Relaxed structures from a DFT study of gaseous Sn(CH2SiMe3)Cl3; name: trichloro(trimethylsilylmethyl)tin

They can include metastable forms and fragments. An ion may have rearranged or come apart. Learned potentials proposed many of the starting structures.

The neutral form of Sn(CH2SiMe3)Cl3 (4 C, 3 Cl, 11 H, 1 Si and 1 Sn atoms, singlet), relaxed in ωB97X-D3(BJ):
20
pbc="F F F"
Sn -2.408 1.037 0.421
C 1.046 1.45 -0.413
Si 0.596 -0.326 -0.043
C 1.962 -1.151 0.931
C 0.255 -1.269 -1.617
C -0.964 -0.347 1.024
H 1.15 2.042 0.511
H 2.006 1.494 -0.951
H 0.292 1.943 -1.048
H 2.176 -0.603 1.862
H 1.692 -2.185 1.2
H 2.892 -1.189 0.341
H -0.568 -0.814 -2.189
H 1.149 -1.277 -2.262
H -0.013 -2.316 -1.402
H -0.729 -0.072 2.065
H -1.442 -1.338 1.03
Cl -4.521 0.501 1.161
Cl -1.947 3.138 1.237
Cl -2.626 1.281 -1.859

The cation of Sn(CH2SiMe3)Cl3 (4 C, 3 Cl, 11 H, 1 Si and 1 Sn atoms, charge +1, doublet), relaxed in ωB97X-D3(BJ):
20
pbc="F F F"
Sn -2.524 1.064 0.544
C 1.12 1.476 -0.427
Si 0.34 -0.175 -0.222
C 1.968 -1.181 0.94
C 0.264 -1.326 -1.651
C -0.962 -0.305 1.059
H 1.226 2.006 0.532
H 2.101 1.409 -0.921
H 0.463 2.08 -1.077
H 2.087 -0.482 1.775
H 1.5 -2.149 1.15
H 2.711 -1.14 0.134
H -0.552 -0.989 -2.314
H 1.198 -1.313 -2.232
H 0.042 -2.358 -1.338
H -0.623 0.032 2.05
H -1.405 -1.309 1.131
Cl -4.573 0.337 1.164
Cl -1.997 3.084 1.448
Cl -2.383 1.24 -1.745

The anion of Sn(CH2SiMe3)Cl3 (4 C, 3 Cl, 11 H, 1 Si and 1 Sn atoms, charge -1, doublet), relaxed in ωB97X-D3(BJ):
20
pbc="F F F"
Sn -2.563 -0.322 1.318
C 0.733 1.674 0.548
Si 0.425 0.058 -0.343
C 1.329 -1.352 0.501
C 1.14 0.225 -2.085
C -1.391 -0.321 -0.483
H 1.809 1.918 0.545
H 0.186 2.497 0.061
H 0.387 1.621 1.591
H 1.18 -2.294 -0.053
H 2.413 -1.149 0.549
H 0.954 -1.497 1.524
H 0.654 1.051 -2.631
H 0.986 -0.7 -2.665
H 2.224 0.43 -2.052
H -1.538 -1.314 -0.935
H -1.875 0.436 -1.121
Cl -3.001 2.166 1.269
Cl -3.04 -2.803 1.309
Cl -1.012 -0.322 3.153

The neutral form of Sn(CH2SiMe3)Cl2 (4 C, 2 Cl, 11 H, 1 Si and 1 Sn atoms, doublet), relaxed in ωB97X-D3(BJ):
19
pbc="F F F"
Sn 0.571 1.988 2.154
C -0.309 -1.81 0.765
Si 0.081 -0.318 -0.288
C -1.458 0.677 -0.641
C 0.866 -0.863 -1.9
C 1.368 0.743 0.605
H 0.598 -2.403 0.965
H -0.75 -1.517 1.73
H -1.03 -2.464 0.248
H -1.224 1.597 -1.2
H -1.982 0.968 0.282
H -2.157 0.079 -1.249
H 1.107 0.002 -2.538
H 1.797 -1.426 -1.722
H 0.18 -1.516 -2.463
H 2.157 0.113 1.045
H 1.843 1.456 -0.088
Cl -0.45 3.789 1.065
Cl -1.207 0.905 3.23

The cation of Sn(CH2SiMe3)Cl2 (4 C, 2 Cl, 11 H, 1 Si and 1 Sn atoms, charge +1, singlet), relaxed in ωB97X-D3(BJ):
19
pbc="F F F"
Sn -0.736 1.409 1.852
C 0.2 -2.025 0.288
Si 0.338 -0.299 -0.369
C -1.409 0.426 -0.592
C 1.314 -0.1 -1.925
C 1.061 0.803 1.026
H 1.199 -2.452 0.475
H -0.369 -2.068 1.23
H -0.31 -2.676 -0.439
H -1.423 1.48 -0.919
H -2.14 0.288 0.24
H -1.908 -0.145 -1.394
H 1.347 0.949 -2.256
H 2.35 -0.447 -1.781
H 0.869 -0.7 -2.735
H 1.672 0.28 1.775
H 1.576 1.707 0.668
Cl -1.698 3.421 1.577
Cl -1.932 0.147 3.28

The anion of Sn(CH2SiMe3)Cl2 (4 C, 2 Cl, 11 H, 1 Si and 1 Sn atoms, charge -1, singlet), relaxed in ωB97X-D3(BJ):
19
pbc="F F F"
Sn 1.188 1.457 2.644
C -0.225 -1.945 0.336
Si 0.054 -0.195 -0.296
C -1.552 0.766 -0.232
C 0.511 -0.363 -2.13
C 1.446 0.616 0.619
H 0.696 -2.545 0.239
H -0.516 -1.923 1.397
H -1.022 -2.448 -0.238
H -1.41 1.788 -0.618
H -1.909 0.854 0.804
H -2.325 0.263 -0.838
H 0.671 0.63 -2.583
H 1.441 -0.943 -2.254
H -0.287 -0.871 -2.7
H 2.291 -0.096 0.681
H 1.803 1.489 0.043
Cl -0.095 3.395 1.783
Cl -0.757 0.073 3.343
